Relaxed structures from a DFT study of an extra O atom in amorphous Ta75Si25

They can include metastable forms, forms that only their symmetry keeps from distorting, and reference structures, such as a clean host or a free molecule. Many lattices were held, and may come from another functional. Learned potentials proposed many of the starting structures, and made any amorphous part.

A cell of the glass with one added O atom (1 O, 25 Si and 75 Ta atoms), relaxed in r2SCAN:
101
Lattice="11.7018 0.0509 0.033 0.0524 11.8795 -0.1549 0.0321 -0.152 12.2446" pbc="T T T"
Ta 2.389 4.555 0.018
Si 0.18 2.736 0.221
Ta 8.578 0.123 0.257
Ta 3.955 10.629 0.402
Ta 5.386 4.521 0.572
Si 6.532 10.728 0.748
Ta 5.791 8.158 0.948
Ta 1.762 0.82 1.105
Ta 11.616 8.142 1.099
Ta 5.495 1.212 1.266
Ta 2.979 7.355 1.365
Ta 10.072 4.602 1.505
Ta 8.625 9.182 1.511
Si 3.528 2.937 1.618
Ta 7.667 6.171 1.554
Ta 11.11 10.861 1.642
Ta 7.783 2.817 1.874
Si 0.767 5.644 1.881
Ta 10.352 1.53 2.11
Ta 2.279 10.029 2.557
Ta 0.935 2.977 2.715
Si 5.293 6.212 2.708
Ta 5.237 10.511 2.895
Ta 8.013 11.514 2.862
Ta 9.984 7.062 3.082
Ta 3.436 0.983 3.28
Ta 3.025 5.115 3.341
Ta 5.362 3.536 3.595
Ta 1.423 7.395 3.641
Ta 6.918 8.197 3.595
Si 6.062 1.091 3.741
Si 9.883 3.51 3.789
Si 11.628 9.555 3.872
Ta 7.697 4.948 3.994
Ta 0.935 0.131 4.132
Ta 4.074 8.215 4.152
Si 10.044 0.04 4.356
Ta 0.238 4.904 4.483
Ta 8.098 2.088 4.936
Ta 9.039 9.556 4.875
Si 3.52 10.98 4.933
Ta 2.167 2.865 5.183
Ta 5.548 6.221 5.32
Si 8.463 7.005 5.311
Ta 6.356 11.033 5.412
Ta 11.303 7.61 5.539
Ta 11.03 2.048 5.594
Si 4.148 4.229 5.824
Ta 4.638 1.506 5.898
Ta 1.891 9.324 5.872
Ta 9.723 4.886 6.193
Ta 2.303 6.037 6.249
Ta 11.252 10.779 6.336
Ta 6.582 8.465 6.427
Ta 6.483 3.658 6.675
Ta 8.851 0.218 6.824
Si 4.027 7.941 6.81
Ta 1.826 0.807 6.928
Ta 0.655 3.586 7.281
Ta 9.601 7.938 7.387
Ta 4.387 10.461 7.431
Ta 7.459 5.945 7.627
Si 11.644 6.201 7.748
Si 0.241 8.731 7.786
Ta 8.985 2.856 7.908
Ta 6.245 1.117 7.97
Ta 3.543 3.17 8.1
Ta 7.505 10.237 8.149
Ta 4.696 5.775 8.182
Ta 11.082 1.051 8.52
Ta 1.407 10.811 8.764
Si 3.627 0.7 8.906
Ta 2.379 7.897 8.857
Ta 5.59 8.391 9.031
Ta 10.253 10.275 9.214
Si 11.1 3.501 9.428
Ta 1.834 5.197 9.371
Ta 9.451 5.395 9.422
Si 8.35 7.745 9.418
Ta 6.65 3.504 9.562
Ta 8.391 0.545 9.707
Ta 1.501 2.139 10.061
Ta 11.235 7.684 10.092
Si 3.632 9.811 10.057
Si 4.332 4.548 10.385
Ta 5.747 11.549 10.5
Ta 6.699 6.151 10.647
Si 2.481 -0.031 11.027
Ta 4.009 7.085 11.031
Ta 7.546 9.423 11.024
O 5.894 8.045 11.125
Ta 4.219 2.046 11.192
Ta 9.659 2.493 11.261
Ta 11.352 0.2 11.418
Si 1.56 6.896 11.402
Ta 11.527 5.02 11.468
Si 6.971 1.993 11.637
Ta 1.399 9.591 11.661
Si 10.251 9.609 11.738
Si 8.126 4.404 11.862
Ta 9.251 6.998 11.94

A cell of the glass after its guest was taken out (25 Si and 75 Ta atoms), relaxed in r2SCAN:
100
Lattice="11.7018 0.0509 0.033 0.0524 11.8795 -0.1549 0.0321 -0.152 12.2446" pbc="T T T"
Ta 2.388 4.574 0.037
Si 0.217 2.725 0.219
Ta 4.135 10.34 0.19
Ta 8.616 0.117 0.278
Ta 5.369 4.528 0.57
Ta 5.873 8.088 0.777
Si 6.602 10.662 0.758
Ta 1.791 0.789 1.139
Ta 11.614 8.114 1.092
Ta 5.479 1.128 1.239
Ta 2.97 7.385 1.376
Ta 10.073 4.599 1.519
Ta 8.701 9.156 1.532
Si 3.554 2.913 1.582
Ta 7.659 6.119 1.603
Ta 11.16 10.877 1.622
Ta 7.761 2.776 1.921
Si 0.763 5.645 1.908
Ta 10.357 1.537 2.078
Ta 2.24 9.999 2.527
Ta 0.943 2.979 2.713
Si 5.256 6.29 2.678
Ta 5.094 10.569 2.788
Ta 7.972 11.47 2.89
Ta 9.988 7.046 3.106
Ta 3.034 5.119 3.344
Ta 3.424 1.119 3.403
Ta 5.397 3.578 3.565
Ta 1.434 7.407 3.647
Ta 6.919 8.266 3.56
Si 6.048 1.109 3.722
Si 9.894 3.487 3.79
Si 11.592 9.533 3.858
Ta 7.741 4.945 4.032
Ta 0.921 0.107 4.118
Ta 4.128 8.34 4.231
Si 10.027 0.04 4.337
Ta 0.217 4.918 4.479
Ta 8.103 2.063 4.911
Ta 9.015 9.56 4.915
Si 3.486 11.007 4.912
Ta 2.154 2.913 5.191
Ta 5.574 6.242 5.304
Si 8.447 7.028 5.325
Ta 6.31 10.981 5.341
Ta 11.04 2.037 5.587
Ta 11.289 7.627 5.562
Si 4.163 4.252 5.821
Ta 4.649 1.517 5.921
Ta 1.881 9.326 5.879
Ta 9.727 4.898 6.213
Ta 2.303 6.051 6.252
Ta 11.241 10.797 6.328
Ta 6.577 8.424 6.504
Ta 6.482 3.638 6.674
Ta 8.835 0.244 6.818
Ta 1.838 0.808 6.9
Si 4.029 7.935 6.854
Ta 0.63 3.594 7.284
Ta 9.574 7.947 7.434
Ta 4.387 10.453 7.402
Ta 7.457 5.9 7.613
Si 11.633 6.216 7.773
Si 0.215 8.758 7.804
Ta 8.98 2.875 7.941
Ta 6.252 1.102 7.979
Ta 3.523 3.184 8.086
Ta 7.519 10.246 8.109
Ta 4.704 5.772 8.185
Ta 11.082 1.077 8.511
Ta 1.407 10.849 8.743
Ta 2.335 7.871 8.835
Si 3.64 0.7 8.881
Ta 5.582 8.386 9.169
Ta 10.288 10.329 9.225
Ta 1.804 5.179 9.385
Si 8.2 7.686 9.416
Si 11.121 3.514 9.456
Ta 9.442 5.403 9.454
Ta 6.618 3.515 9.592
Ta 8.402 0.569 9.708
Ta 1.536 2.101 10.039
Si 3.587 9.8 9.958
Ta 11.189 7.68 10.108
Si 4.294 4.574 10.394
Ta 5.797 11.539 10.46
Ta 6.622 6.14 10.692
Ta 4.021 7.213 11.05
Ta 7.648 9.456 11.003
Si 2.545 -0.063 11.055
Ta 4.248 2.039 11.17
Ta 9.664 2.513 11.284
Ta 11.386 0.215 11.411
Si 1.553 6.889 11.385
Ta 11.526 5.026 11.504
Ta 1.393 9.565 11.619
Si 6.983 1.978 11.667
Si 10.286 9.617 11.735
Si 8.093 4.397 11.884
Ta 9.191 6.999 11.954

A cell of the glass with one added O atom (1 O, 25 Si and 75 Ta atoms), relaxed in r2SCAN:
101
Lattice="12.0895 0.1548 -0.0631 0.1546 11.7384 -0.2216 -0.0629 -0.2178 12.0149" pbc="T T T"
Ta 8.119 11.516 0.039
Si 10.242 9.928 0.321
Ta 2.659 8.5 0.434
Si 4.927 7.426 0.524
Ta 10.505 1.035 0.624
Ta 0.896 2.091 0.594
Ta 0.698 10.516 0.716
Ta 10.71 7.341 0.757
Ta 5.258 0.821 1.036
Ta 0.959 5.313 1.052
Ta 8.13 2.791 1.17
Ta 7.932 8.106 1.26
Ta 3.443 3.641 1.42
Si 4.098 10.379 1.356
Ta 6.274 5.514 1.65
Si 6.639 10.418 1.855
Ta 2.694 0.878 2.155
Si 5.822 3.042 2.218
Si 0.878 8.003 2.165
Ta 9.308 5.214 2.313
Si 11.54 3.597 2.376
Si 9.541 11.757 2.545
Ta 3.046 6.507 2.587
Ta 5.244 8.421 2.757
Ta 11.076 9.733 2.94
Ta 11.946 0.994 3.194
Ta 2.05 10.22 3.155
Ta 7.119 0.927 3.298
Si 9.594 7.623 3.274
Ta 1.857 3.551 3.417
Ta 11.902 6.297 3.456
Ta 4.81 11.009 3.735
Ta 9.623 2.539 3.862
Ta 7.257 6.822 3.946
Ta 7.941 9.722 4.009
Ta 7.332 3.924 4.128
Ta 4.577 4.512 4.146
Ta 4.535 1.933 4.199
Si 3.549 8.758 4.643
Ta 2.052 0.909 4.944
Si 4.747 6.823 4.867
Ta 1.087 8.304 4.941
Ta 11.801 3.941 5.056
Si 0.222 10.796 5.055
Ta 9.733 11.738 5.202
Ta 9.409 5.637 5.364
Ta 2.058 5.777 5.466
Ta 10.525 8.869 5.469
Si 7.751 1.853 5.583
Ta 5.906 8.921 5.8
Ta 6.361 11.628 5.79
Si 11.7 6.609 6.014
Ta 2.624 3.191 6.185
Si 8.197 7.745 6.329
Ta 2.703 10.455 6.318
Ta 11.889 1.587 6.496
Ta 6.597 5.752 6.482
Ta 5.738 3.025 6.647
Si 4.156 5.09 6.744
Si 4.041 0.996 6.941
Ta 9.376 3.088 7.057
Ta 3.724 7.769 7.18
Ta 8.497 10.108 7.267
Ta 11.992 10.542 7.621
Ta 11.64 4.796 7.751
Ta 1.001 7.701 7.907
Si 9.918 0.618 7.991
Ta 7.342 0.901 8.094
Ta 10.287 7.947 8.067
Si 1.299 2.853 8.266
Ta 5.008 10.447 8.362
Ta 2.31 5.336 8.543
Ta 8.531 5.898 8.492
Ta 6.645 8.095 8.562
Si 2.379 9.732 8.782
Ta 2.327 0.65 8.993
Ta 3.944 3.025 8.957
Ta 5.207 5.505 8.965
Ta 7.124 3.611 9.16
Si 9.842 3.949 9.469
Ta 11.504 1.949 9.553
Si 7.453 10.516 9.63
Ta 10.177 10.835 9.917
Ta 3.836 7.89 9.973
Ta 11.153 6.107 10.162
Ta 5.502 0.741 10.311
Ta 8.761 1.65 10.341
Ta 0.127 8.774 10.416
Si 0.612 11.449 10.403
Ta 8.869 8.307 10.542
Ta 1.505 3.736 10.655
Si 1.498 6.589 10.714
Ta 6.607 6.628 10.885
Ta 3.112 10.83 11.051
O 7.614 3.226 11.229
Si 3.274 1.741 11.358
Ta 3.639 5.351 11.41
Ta 5.802 9.487 11.393
Ta 5.526 3.307 11.529
Ta 8.59 5.128 11.548
Ta 10.792 3.69 11.885

A cell of the glass after its guest was taken out (25 Si and 75 Ta atoms), relaxed in r2SCAN:
100
Lattice="12.0895 0.1548 -0.0631 0.1546 11.7384 -0.2216 -0.0629 -0.2178 12.0149" pbc="T T T"
Ta 10.765 3.809 -0.089
Ta 8.149 11.46 0.077
Si 10.317 9.885 0.276
Ta 2.692 8.451 0.434
Si 4.995 7.412 0.508
Ta 10.562 0.952 0.577
Ta 0.915 2.093 0.574
Ta 0.791 10.506 0.713
Ta 10.668 7.293 0.754
Ta 0.949 5.298 1.042
Ta 5.245 0.807 1.058
Ta 8.164 2.738 1.21
Ta 7.889 8.073 1.247
Ta 3.476 3.659 1.403
Si 4.054 10.38 1.355
Ta 6.343 5.457 1.605
Si 6.609 10.404 1.861
Si 0.871 8.013 2.15
Ta 2.691 0.89 2.165
Si 5.84 3.024 2.227
Ta 9.34 5.213 2.347
Si 11.571 3.618 2.39
Ta 3.036 6.498 2.582
Si 9.4 0.097 2.761
Ta 5.215 8.419 2.751
Ta 11.069 9.771 2.907
Ta 11.957 1.004 3.191
Ta 2.026 10.236 3.183
Ta 7.101 0.913 3.297
Si 9.59 7.648 3.255
Ta 1.874 3.557 3.411
Ta 11.906 6.306 3.454
Ta 4.784 11.009 3.737
Ta 9.632 2.566 3.87
Ta 7.255 6.832 3.944
Ta 7.937 9.733 3.994
Ta 7.331 3.939 4.128
Ta 4.579 4.529 4.134
Ta 4.522 1.943 4.202
Si 3.53 8.751 4.647
Si 4.743 6.833 4.869
Ta 1.071 8.313 4.949
Ta 2.037 0.916 4.965
Ta 11.805 3.957 5.067
Si 0.201 10.805 5.06
Ta 9.72 11.752 5.196
Ta 9.394 5.653 5.381
Ta 2.054 5.786 5.458
Ta 10.511 8.876 5.466
Si 7.741 1.869 5.564
Ta 5.894 8.934 5.799
Ta 6.353 11.628 5.772
Si 11.693 6.605 6.021
Ta 2.615 3.2 6.182
Si 8.19 7.767 6.331
Ta 2.701 10.458 6.317
Ta 11.869 1.594 6.509
Ta 6.596 5.775 6.468
Ta 5.728 3.044 6.634
Si 4.152 5.101 6.722
Si 4.038 1.004 6.922
Ta 9.346 3.103 7.056
Ta 3.724 7.779 7.184
Ta 8.485 10.123 7.275
Ta 11.979 10.554 7.632
Ta 11.61 4.783 7.768
Ta 1.002 7.702 7.909
Si 9.884 0.639 7.997
Ta 7.284 0.925 8.045
Ta 10.291 7.929 8.071
Si 1.289 2.848 8.269
Ta 5.021 10.49 8.364
Ta 2.31 5.329 8.534
Ta 8.533 5.905 8.478
Ta 6.646 8.125 8.555
Si 2.391 9.732 8.778
Ta 3.96 3.016 8.944
Ta 5.194 5.518 8.934
Ta 2.34 0.662 9.012
Ta 7.11 3.644 9.217
Si 9.751 3.915 9.511
Ta 11.477 1.961 9.571
Si 7.463 10.551 9.649
Ta 10.176 10.834 9.902
Ta 3.86 7.895 9.97
Ta 11.16 6.042 10.186
Ta 8.634 1.638 10.338
Ta 5.623 0.836 10.374
Ta 0.136 8.757 10.412
Si 0.613 11.453 10.403
Ta 8.874 8.283 10.547
Ta 1.495 3.739 10.652
Si 1.51 6.567 10.711
Ta 6.635 6.584 10.837
Ta 3.12 10.826 11.041
Si 3.318 1.76 11.346
Ta 3.673 5.332 11.404
Ta 5.806 9.484 11.4
Ta 5.646 3.35 11.549
Ta 8.547 5.05 11.579

A cell of the glass after its guest was taken out (25 Si and 75 Ta atoms), relaxed in r2SCAN:
100
Lattice="12.0895 0.1548 -0.0631 0.1546 11.7384 -0.2216 -0.0629 -0.2178 12.0149" pbc="T T T"
Ta 10.718 3.788 -0.074
Si 10.432 9.854 0.158
Ta 8.26 11.334 0.166
Ta 10.635 0.857 0.523
Si 5.003 7.374 0.512
Ta 2.737 8.455 0.451
Ta 0.913 2.05 0.554
Ta 10.666 7.278 0.736
Ta 0.878 10.499 0.726
Ta 5.387 0.833 0.926
Ta 0.926 5.276 1.047
Ta 7.876 8.076 1.233
Si 4.113 10.435 1.335
Ta 8.252 2.697 1.387
Ta 3.481 3.668 1.383
Ta 6.351 5.447 1.628
Si 6.586 10.406 1.848
Si 0.876 8.032 2.135
Ta 2.768 0.913 2.151
Si 5.849 3.01 2.238
Si 11.565 3.606 2.384
Ta 9.359 5.226 2.367
Ta 3.022 6.502 2.622
Si 9.421 0.231 2.741
Ta 5.213 8.433 2.742
Ta 11.06 9.823 2.818
Ta 11.998 1.02 3.166
Si 9.601 7.681 3.212
Ta 2.084 10.238 3.153
Ta 7.074 0.876 3.373
Ta 1.892 3.563 3.389
Ta 11.917 6.339 3.451
Ta 4.841 11.015 3.764
Ta 7.271 6.85 3.946
Ta 9.637 2.598 3.96
Ta 7.941 9.774 3.968
Ta 4.596 4.538 4.136
Ta 7.329 3.931 4.189
Ta 4.557 1.944 4.267
Si 3.551 8.773 4.653
Ta 2.083 0.924 4.924
Si 4.754 6.847 4.862
Ta 1.09 8.319 4.938
Ta 11.828 3.999 5.033
Si 0.236 10.798 5.006
Ta 9.758 11.732 5.119
Ta 9.405 5.672 5.366
Ta 10.513 8.889 5.415
Ta 2.056 5.798 5.471
Si 7.752 1.844 5.636
Ta 5.91 8.955 5.817
Si 11.694 6.632 6.01
Ta 6.33 11.665 5.968
Ta 2.577 3.188 6.194
Si 8.195 7.758 6.337
Ta 2.689 10.465 6.319
Ta 11.932 1.61 6.43
Ta 6.584 5.747 6.467
Ta 5.701 2.966 6.722
Si 4.142 5.068 6.741
Ta 9.444 3.121 6.995
Si 3.993 1.006 7.075
Ta 3.727 7.766 7.181
Ta 8.52 10.114 7.317
Ta 12.027 10.498 7.593
Si 10.066 0.572 7.831
Ta 11.56 4.813 7.764
Ta 0.994 7.717 7.892
Ta 10.289 7.918 8.055
Ta 7.654 0.97 8.209
Si 1.199 2.866 8.279
Ta 4.959 10.359 8.366
Ta 2.259 5.361 8.537
Ta 8.549 5.871 8.456
Ta 6.675 8.097 8.555
Si 2.365 9.733 8.781
Ta 5.179 5.546 8.943
Ta 2.244 0.69 9.045
Ta 3.815 3.145 8.954
Ta 7.047 3.592 9.089
Si 9.661 3.824 9.537
Ta 11.395 1.905 9.572
Si 7.395 10.619 9.687
Ta 10.063 10.899 9.812
Ta 5.39 0.962 9.913
Ta 3.815 7.866 9.973
Ta 11.104 6.042 10.176
Ta 0.148 8.748 10.399
Si 0.554 11.412 10.401
Ta 8.87 8.282 10.522
Ta 1.39 3.753 10.652
Ta 8.223 1.722 10.807
Si 1.47 6.544 10.773
Ta 6.634 6.565 10.828
Ta 3.103 10.83 11.024
Si 3.326 1.782 11.336
Ta 3.654 5.305 11.382
Ta 5.789 9.449 11.396
Ta 5.737 3.302 11.547
Ta 8.512 5.031 11.594

A cell of the glass with one added O atom (1 O, 25 Si and 75 Ta atoms), relaxed in r2SCAN:
101
Lattice="11.9654 -0.1192 0.183 -0.1213 11.8921 0.0737 0.1848 0.0746 11.9738" pbc="T T T"
Si 1.19 1.328 0.319
Ta 10.18 4.477 0.285
Ta 2.052 10.68 0.331
Ta 5.544 6.292 0.693
Si 9.131 9.633 0.698
Ta 5.023 11.241 0.705
Ta 6.665 9.163 0.787
Ta 6.402 1.818 0.93
Si 9.064 1.843 0.939
Ta 8.586 6.933 0.927
Ta 1.509 3.838 1.014
Ta 10.805 11.723 1.051
Ta 7.562 4.183 1.258
Ta 3.876 8.742 1.493
Ta 11.428 6.665 1.639
Ta 4.468 3.949 1.734
Ta 3.594 1.274 2.001
O 11.331 4.512 2.125
Ta 11.265 2.33 2.255
Ta 2.676 6.216 2.276
Ta 1.181 8.774 2.421
Ta 8.025 11.271 2.427
Ta 0.989 0.358 2.864
Ta 10.584 9.407 2.873
Si 2.983 10.679 2.885
Si 5.99 0.633 3.078
Si 7.207 8.005 3.079
Si 4.906 7.148 3.166
Si 9.347 7.181 3.412
Ta 8.381 2.092 3.482
Ta 5.696 9.965 3.513
Ta 9.668 4.681 3.588
Ta 6.796 5.413 3.587
Ta 0.493 4.987 3.709
Ta 2.35 2.971 3.773
Ta 5.479 2.93 4.154
Ta 10.266 11.774 4.393
Ta 3.935 0.383 4.708
Ta 3.76 5.27 4.667
Ta 3.37 8.811 4.737
Si 1.69 7 4.755
Ta 0.755 10.132 4.82
Ta 8.719 9.385 4.886
Ta 11.69 2.467 5.078
Ta 11.167 7.138 5.183
Ta 7.179 0.085 5.31
Si 1.514 0.852 5.446
Si 7.896 3.924 5.407
Ta 5.814 7.619 5.54
Ta 8.331 6.491 5.872
Si 4.978 10.306 5.992
Ta 9.35 1.864 6.2
Ta 10.426 4.545 6.446
Ta 3.353 2.612 6.494
Si 6.251 2.319 6.608
Ta 1.373 4.892 6.55
Ta 5.712 4.879 6.562
Si 3.475 6.825 6.777
Si 9.153 11.225 6.758
Ta 1.214 8.5 7.015
Ta 7.171 9.735 7.17
Ta 2.557 11.124 7.245
Ta 11.656 11.209 7.198
Ta 10.043 8.714 7.335
Ta 5.19 0.16 7.724
Ta 0.443 2.032 7.69
Si 11.671 6.463 7.788
Ta 7.95 4.165 8.047
Si 3.503 4.647 8.113
Ta 4.3 8.933 8.081
Ta 7.667 0.917 8.332
Ta 7.031 7.42 8.288
Si 9.355 6.391 8.424
Si 9.897 2.374 8.642
Si 2.964 1.346 8.736
Ta 5.209 2.902 8.996
Ta 2.052 6.558 9.074
Si 11.406 9.622 9.304
Ta 9.927 11.715 9.303
Ta 10.965 4.514 9.384
Ta 5.315 5.916 9.467
Ta 1.782 3.396 9.614
Ta 1.868 9.33 9.659
Ta 6.505 10.211 9.87
Ta 0.969 0.083 9.953
Ta 3.819 11.224 10.088
Ta 8.961 8.835 10.165
Ta 11.178 7.123 10.429
Si 6.153 0.867 10.453
Ta 8.295 2.752 10.646
Ta 8.213 5.576 10.607
Si 6.789 7.691 10.786
Ta 4.316 8.475 10.779
Si 0.741 5.322 11.035
Ta 11.197 2.101 11.052
Ta 3.464 5.009 11.156
Ta 3.83 2.003 11.328
Si 5.962 4.061 11.332
Ta 8.28 11.819 11.506
Ta 1.908 7.532 11.909
Ta 11.71 9.338 11.916

A cell of the glass after its guest was taken out (25 Si and 75 Ta atoms), relaxed in r2SCAN:
100
Lattice="11.9654 -0.1192 0.183 -0.1213 11.8921 0.0737 0.1848 0.0746 11.9738" pbc="T T T"
Si 1.192 1.333 0.281
Ta 10.151 4.471 0.301
Ta 2.048 10.678 0.311
Ta 5.565 6.285 0.705
Si 9.13 9.627 0.709
Ta 5.024 11.238 0.685
Ta 6.66 9.152 0.803
Ta 6.403 1.8 0.93
Si 9.071 1.829 0.936
Ta 1.601 3.808 1.036
Ta 8.604 6.92 0.956
Ta 10.801 11.745 1.091
Ta 7.569 4.141 1.301
Ta 3.859 8.737 1.504
Ta 4.519 3.946 1.739
Ta 11.468 6.513 1.702
Ta 3.595 1.275 1.995
Ta 11.289 2.524 2.191
Ta 2.688 6.169 2.246
Ta 1.153 8.752 2.389
Ta 8.01 11.274 2.427
Ta 0.975 0.438 2.841
Ta 10.57 9.39 2.876
Si 2.933 10.678 2.881
Si 5.968 0.621 3.076
Si 7.204 7.982 3.096
Si 4.894 7.147 3.17
Si 9.361 7.161 3.43
Ta 8.344 2.057 3.494
Ta 5.679 9.953 3.502
Ta 9.683 4.66 3.612
Ta 6.784 5.411 3.596
Ta 0.452 4.979 3.691
Ta 2.376 2.985 3.754
Ta 5.488 2.923 4.156
Ta 10.287 11.763 4.381
Ta 3.909 0.377 4.698
Ta 3.767 5.271 4.672
Si 1.675 6.996 4.716
Ta 3.343 8.823 4.743
Ta 0.755 10.163 4.797
Ta 8.705 9.389 4.885
Ta 11.641 2.487 4.997
Ta 11.157 7.131 5.235
Ta 7.176 0.079 5.3
Si 1.487 0.882 5.429
Si 7.885 3.922 5.419
Ta 5.799 7.62 5.547
Ta 8.317 6.495 5.88
Si 4.973 10.306 5.983
Ta 9.356 1.865 6.19
Ta 3.353 2.62 6.487
Ta 10.431 4.522 6.491
Ta 1.367 4.905 6.542
Si 6.266 2.33 6.609
Ta 5.705 4.89 6.575
Si 9.159 11.225 6.745
Si 3.442 6.83 6.771
Ta 1.202 8.502 6.976
Ta 7.17 9.729 7.17
Ta 2.55 11.143 7.226
Ta 11.668 11.216 7.211
Ta 10.037 8.716 7.329
Ta 5.192 0.166 7.712
Ta 0.452 2.056 7.667
Si 11.688 6.458 7.822
Ta 7.954 4.163 8.063
Si 3.495 4.648 8.119
Ta 4.293 8.928 8.072
Ta 7.676 0.913 8.322
Ta 7.036 7.414 8.302
Si 9.365 6.386 8.419
Si 9.909 2.39 8.625
Si 2.958 1.356 8.727
Ta 5.207 2.901 8.994
Ta 2.037 6.542 9.093
Si 11.397 9.613 9.305
Ta 9.929 11.716 9.295
Ta 10.992 4.515 9.406
Ta 5.31 5.921 9.48
Ta 1.776 3.395 9.641
Ta 1.866 9.348 9.634
Ta 0.946 0.089 9.938
Ta 6.507 10.211 9.869
Ta 3.816 11.234 10.074
Ta 8.968 8.826 10.179
Si 6.163 0.868 10.444
Ta 11.185 7.111 10.451
Ta 8.312 2.76 10.638
Ta 8.257 5.596 10.626
Si 6.792 7.691 10.796
Ta 4.32 8.497 10.776
Ta 11.2 2.106 11.031
Si 0.73 5.314 11.121
Ta 3.484 5.012 11.167
Ta 3.856 2.004 11.31
Si 6.001 4.064 11.326
Ta 8.289 11.807 11.5
Ta 1.922 7.552 11.898
Ta 11.705 9.355 11.91

A cell of the glass after its guest was taken out (25 Si and 75 Ta atoms), relaxed in r2SCAN:
100
Lattice="11.9654 -0.1192 0.183 -0.1213 11.8921 0.0737 0.1848 0.0746 11.9738" pbc="T T T"
Si 1.2 1.331 0.283
Ta 10.182 4.472 0.309
Ta 2.069 10.683 0.301
Si 9.146 9.635 0.706
Ta 5.026 11.241 0.698
Ta 5.631 6.306 0.76
Ta 6.685 9.184 0.78
Ta 6.406 1.811 0.931
Si 9.076 1.813 0.939
Ta 8.629 6.925 0.948
Ta 1.601 3.804 1.033
Ta 10.814 11.739 1.101
Ta 7.609 4.131 1.309
Ta 3.867 8.708 1.512
Ta 11.463 6.545 1.725
Ta 4.531 3.976 1.767
Ta 3.596 1.287 1.989
Ta 11.28 2.524 2.19
Ta 2.615 6.175 2.254
Ta 1.149 8.816 2.355
Ta 7.997 11.29 2.408
Ta 0.984 0.44 2.846
Ta 10.557 9.378 2.896
Si 2.96 10.685 2.86
Si 7.113 7.915 3.032
Si 5.963 0.621 3.073
Si 4.833 7.056 3.19
Si 9.313 7.162 3.438
Ta 8.34 2.057 3.501
Ta 5.679 9.948 3.491
Ta 9.68 4.665 3.629
Ta 6.778 5.377 3.609
Ta 0.441 4.943 3.703
Ta 2.369 2.976 3.756
Ta 5.482 2.911 4.173
Ta 10.277 11.742 4.374
Ta 3.901 0.368 4.691
Ta 3.746 5.234 4.705
Si 1.662 6.969 4.72
Ta 3.329 8.808 4.718
Ta 0.762 10.18 4.791
Ta 8.624 9.38 4.859
Ta 11.623 2.47 4.991
Ta 11.142 7.123 5.222
Ta 7.162 0.082 5.299
Si 1.492 0.893 5.437
Si 7.898 3.904 5.434
Ta 5.79 7.611 5.536
Ta 8.317 6.486 5.891
Si 4.964 10.296 5.973
Ta 9.37 1.843 6.207
Ta 3.365 2.612 6.494
Ta 10.436 4.51 6.507
Si 6.273 2.334 6.624
Ta 1.347 4.889 6.556
Ta 5.723 4.894 6.584
Si 9.151 11.208 6.726
Si 3.428 6.84 6.766
Ta 1.19 8.508 6.949
Ta 7.159 9.723 7.17
Ta 2.554 11.14 7.223
Ta 11.666 11.223 7.203
Ta 10.033 8.726 7.3
Ta 5.195 0.163 7.706
Ta 0.461 2.064 7.681
Si 11.687 6.465 7.816
Ta 7.965 4.173 8.071
Si 3.513 4.664 8.077
Ta 4.295 8.925 8.066
Ta 7.678 0.913 8.322
Ta 7.03 7.401 8.307
Si 9.371 6.401 8.427
Si 9.913 2.401 8.631
Si 2.964 1.357 8.734
Ta 5.209 2.907 9.001
Ta 2.039 6.539 9.095
Si 11.394 9.616 9.288
Ta 9.934 11.721 9.281
Ta 11.002 4.523 9.41
Ta 5.304 5.916 9.499
Ta 1.807 3.424 9.62
Ta 1.873 9.362 9.613
Ta 0.941 0.09 9.933
Ta 6.514 10.21 9.863
Ta 3.826 11.237 10.075
Ta 8.975 8.827 10.169
Si 6.169 0.871 10.449
Ta 11.201 7.121 10.445
Ta 8.32 2.764 10.643
Ta 8.281 5.602 10.634
Si 6.799 7.689 10.799
Ta 4.325 8.493 10.775
Ta 11.211 2.105 11.03
Si 0.744 5.321 11.121
Ta 3.489 5.041 11.209
Ta 3.871 2.031 11.318
Si 6.012 4.084 11.35
Ta 8.303 11.813 11.489
Ta 1.905 7.588 11.887
Ta 11.707 9.378 11.89
